Relaxed point defects in Y2Cu2O5 (Pna21)

Each is one defect in a periodic cell, named by the atoms that it adds and removes. Nearby atoms may have rearranged, and its site needn't be the most stable one. Unless it was free, the lattice is the bulk crystal's, which may come from another functional.

One O vacancy (Cu24O59Y24, net moment 2 μB), relaxed in HSE06:
107
Lattice="0 -10.4989 0 -10.8016 -10.4989 0 0 0 -12.4587" pbc="T T T"
Y -8.56 -13.196 -12.456
Y -8.561 -16.698 -12.439
Y -8.552 -9.693 -12.385
O -7.322 -14.956 -11.621
O -7.302 -11.466 -11.616
O -1.913 -11.283 -11.637
O -1.952 -7.752 -11.608
O -1.933 -4.275 -11.639
O -7.356 -7.936 -11.486
Cu -5.523 -14.577 -11.066
Cu -5.515 -11.044 -11.059
Cu -0.179 -8.246 -11.072
Cu -0.136 -4.658 -11.076
Cu -5.671 -7.379 -10.967
Cu -0.075 -1.085 -11.048
O -9.721 -9.583 -10.513
O -9.475 -16.248 -10.421
O -4.057 -13.444 -10.417
O -9.429 -12.803 -10.409
O -4.038 -9.943 -10.391
O -4.143 -6.473 -10.364
Cu -7.969 -15.189 -9.764
Cu -7.969 -11.675 -9.765
Cu -2.556 -11.074 -9.788
Cu -2.623 -7.585 -9.771
Cu -2.558 -4.019 -9.788
Cu -7.934 -7.958 -9.694
O -6.161 -14.801 -9.182
O -6.158 -11.276 -9.184
O -0.811 -7.946 -9.175
O -0.787 -4.446 -9.201
O -0.797 -0.987 -9.167
Y -10.321 -20.21 -8.412
Y -10.353 -16.702 -8.398
Y -10.334 -13.206 -8.388
Y -4.963 -13.035 -8.384
Y -4.846 -9.651 -8.308
Y -4.831 -5.925 -8.315
O -8.873 -18.431 -8.069
O -3.593 -7.81 -8.056
O -8.911 -14.957 -8.045
O -8.902 -11.454 -8.043
O -3.501 -11.316 -8.034
O -3.481 -4.252 -8.042
O -6.204 -13.196 -6.559
O -6.225 -9.676 -6.588
O -0.799 -9.561 -6.564
O -6.228 -6.246 -6.642
O -0.798 -6.066 -6.559
O -0.782 -2.57 -6.544
Y -2.225 -7.801 -6.256
Y -7.644 -14.972 -6.239
Y -7.653 -11.469 -6.221
Y -2.194 -11.304 -6.224
Y -7.686 -7.976 -6.195
Y -2.204 -4.282 -6.213
O -3.479 -9.541 -5.456
O -3.488 -6.027 -5.477
O -8.875 -16.714 -5.389
O -8.868 -13.234 -5.404
O -3.463 -13.029 -5.401
O -8.889 -9.736 -5.393
Cu -5.277 -9.934 -4.858
Cu -5.281 -6.435 -4.887
Cu -10.688 -19.823 -4.832
Cu -10.675 -16.33 -4.826
Cu -5.266 -13.431 -4.834
Cu -10.662 -12.827 -4.823
O -6.739 -14.559 -4.2
O -1.333 -11.695 -4.185
O -6.755 -11.036 -4.189
O -1.363 -8.188 -4.201
O -6.744 -7.534 -4.206
O -1.348 -4.714 -4.185
Cu -2.826 -9.314 -3.559
Cu -2.836 -5.81 -3.565
Cu -8.221 -16.935 -3.524
Cu -8.22 -13.451 -3.542
Cu -2.823 -12.799 -3.539
Cu -8.231 -9.934 -3.52
O -10.034 -20.029 -2.982
O -10.027 -16.548 -2.968
O -4.623 -13.199 -2.976
O -10.021 -13.054 -2.976
O -4.619 -9.735 -3.021
O -4.637 -6.18 -3.045
Y -5.826 -7.963 -2.17
Y -5.859 -14.961 -2.148
Y -5.869 -11.453 -2.138
Y -0.465 -7.79 -2.135
Y -0.467 -4.294 -2.132
Y -0.447 -0.788 -2.129
O -7.282 -16.715 -1.805
O -7.287 -13.207 -1.825
O -7.289 -9.688 -1.8
O -1.887 -9.552 -1.83
O -1.91 -6.041 -1.827
O -1.888 -2.543 -1.824
O -4.469 -7.821 -0.499
O -9.956 -11.44 -0.353
O -9.991 -18.426 -0.315
O -9.987 -14.931 -0.334
O -4.599 -14.806 -0.329
O -4.594 -11.3 -0.324
Y -3.153 -13.032 -0.007
Y -3.175 -9.521 -0.012
Y -3.198 -6.07 -0.009
